Relaxed point defects in Cu2CdGeSe4 (I-42m)

Each is one defect in a periodic cell, named by the atoms that it adds and removes. Nearby atoms may have rearranged, and its site needn't be the most stable one. Unless it was free, the lattice is the bulk crystal's, which may come from another functional.

One interstitial H atom (Cd6Cu12Ge6HSe24, charge +1), loosely relaxed in r2SCAN:
49
Lattice="2.8865 -8.6594 -5.5405 2.8865 8.6594 -5.5405 8.6594 -2.8865 5.5405" pbc="T T T"
Cu 5.775 -2.901 -8.299
H 6.304 2.036 -7.614
Se 4.446 -1.334 -7.07
Se 7.115 -4.456 -7.05
Se 10.209 -1.351 -7.049
Se 4.414 4.438 -6.998
Se 7.333 1.169 -6.851
Ge 5.78 -5.786 -5.565
Cd 8.663 -2.915 -5.544
Ge 5.699 -0.085 -5.456
Se 7.121 -7.085 -4.056
Se 4.513 -4.374 -4.075
Se 12.858 -1.345 -4.088
Se 4.43 7.093 -4.059
Se 10.236 -4.437 -4.048
Se 7.122 -1.351 -4.021
Se 4.442 1.331 -4.014
Se 10.224 1.313 -4.025
Se 7.079 4.457 -4.014
Cu 2.629 -5.394 -3.169
Cu 5.842 -8.71 -2.866
Cu 8.679 -5.77 -2.786
Cu 11.545 -2.889 -2.757
Cu 2.873 -0.002 -2.758
Cu 8.656 -0.009 -2.754
Cu 11.554 2.876 -2.763
Cu 5.817 -2.878 -2.695
Cu 5.783 2.864 -2.746
Se 9.987 -7.336 -1.517
Se 7.374 -4.222 -1.503
Se 4.226 -1.554 -1.502
Se 10.002 -1.559 -1.498
Se 7.341 1.549 -1.498
Se 1.55 1.558 -1.516
Se 9.994 4.208 -1.512
Ge 8.635 -8.646 -0.031
Cd 11.526 -5.763 -0.033
Ge 2.902 -2.872 -0.003
Ge 8.676 -2.876 0.014
Cd 5.788 -0.001 0
Cd 11.513 -0.019 0.034
Ge 8.671 2.887 -0.002
Cd 5.881 -5.634 0.126
Se 9.999 -4.223 1.502
Se 7.335 -1.559 1.502
Se 9.988 1.564 1.513
Cu 5.78 -2.891 2.77
Cu 8.66 -0.001 2.773
Cd 8.672 -2.898 5.501

One interstitial H atom (Cd6Cu12Ge6HSe24, charge -1), loosely relaxed in r2SCAN:
49
Lattice="2.8865 -8.6594 -5.5405 2.8865 8.6594 -5.5405 8.6594 -2.8865 5.5405" pbc="T T T"
Cu 5.834 -2.848 -8.308
Se 7.123 -4.477 -7.067
Se 4.454 -1.332 -7.061
Se 10.259 -1.307 -7.076
Se 4.461 4.475 -7.073
Se 7.121 1.349 -7.033
Cd 8.696 -2.89 -5.626
Ge 5.777 -0.004 -5.558
Ge 5.784 -5.784 -5.542
Cd 8.646 2.888 -5.469
Se 4.462 -4.417 -4.072
Se 7.109 -1.373 -4.103
Se 12.925 -1.301 -4.064
Se 4.402 1.305 -4.093
Se 7.144 -7.058 -4.042
Se 10.187 -4.312 -3.998
Se 10.264 1.347 -4.027
Se 7.114 4.499 -4.021
Se 4.476 7.152 -4.05
Cu 8.689 -0.052 -2.875
Cu 5.753 2.882 -2.887
Cu 5.815 -8.615 -2.776
Cu 2.916 -5.741 -2.783
Cu 5.771 -2.877 -2.762
Cu 11.608 -2.834 -2.767
Cu 2.858 -0.006 -2.758
Cu 8.652 -5.661 -2.736
Cu 11.477 2.969 -2.665
Cu 8.755 5.711 -2.683
Se 7.302 1.504 -1.711
Se 9.998 -7.306 -1.514
Se 9.991 -1.557 -1.506
Se 4.222 -1.545 -1.498
Se 7.281 -4.195 -1.442
Se 1.544 1.495 -1.43
Se 9.843 4.067 -1.358
Cd 5.82 0.038 -0.064
Cd 11.557 0.027 -0.057
Cd 11.428 5.641 -0.074
Ge 8.683 -8.636 -0.002
Cd 11.533 -5.75 -0.009
Ge 2.89 -2.868 0.003
Ge 8.651 -2.859 0.025
Ge 8.248 2.466 0.33
H 7.288 1.507 1.173
Se 9.969 -4.218 1.504
Se 7.335 -1.536 1.519
Se 10.118 1.51 1.56
Cu 8.736 -0.017 2.818

One interstitial H atom (Cd6Cu12Ge6HSe24, atomic moments summing to 0.8 μB), relaxed in r2SCAN:
49
Lattice="2.8865 -8.6594 -5.5405 2.8865 8.6594 -5.5405 8.6594 -2.8865 5.5405" pbc="T T T"
Cu 5.745 -2.883 -8.298
Se 4.4 -1.318 -7.059
Se 7.042 1.333 -7.077
Se 7.107 -4.412 -7.023
Se 10.134 -1.28 -6.985
Se 4.499 4.489 -7.022
Ge 5.719 0.027 -5.551
Cd 8.529 2.91 -5.59
Cd 2.929 2.977 -5.55
Ge 5.758 -5.722 -5.528
Cd 8.615 -2.86 -5.471
Se 12.984 -1.237 -4.173
Se 10.23 1.488 -4.137
Se 7.093 -7.029 -4.012
Se 10.226 -4.389 -4.008
Se 4.458 -4.347 -4.046
Se 7.078 -1.247 -4.025
Se 4.392 1.351 -4.047
Se 7.056 4.443 -4.012
Se 4.419 7.132 -4.029
Cu 11.685 -2.814 -2.905
Cu 8.648 0.169 -2.894
Cu 5.764 -8.617 -2.786
Cu 2.909 -5.697 -2.804
Cu 8.636 -5.686 -2.728
Cu 5.782 -2.811 -2.722
Cu 2.883 -0.009 -2.747
Cu 5.737 2.867 -2.738
Cu 11.503 2.862 -2.642
Cu 8.506 5.748 -2.637
Se 10.304 -1.191 -1.9
Se 9.977 -7.279 -1.527
Se 7.258 -4.199 -1.451
Se 7.294 1.548 -1.475
Se 1.579 1.594 -1.516
Se 9.931 4.215 -1.452
Se 4.238 -1.499 -1.437
H 9.462 -2.005 -0.718
Cd 0.038 -0.006 -0.07
Ge 8.646 -8.59 -0.027
Cd 11.484 -5.72 0.015
Ge 2.892 -2.837 0.036
Ge 8.613 2.883 0.039
Cd 5.778 0.024 0.094
Ge 8.472 -2.983 0.253
Se 9.969 1.549 1.507
Se 9.949 -4.265 1.635
Se 7.195 -1.566 1.691
Cu 8.64 0.009 2.799
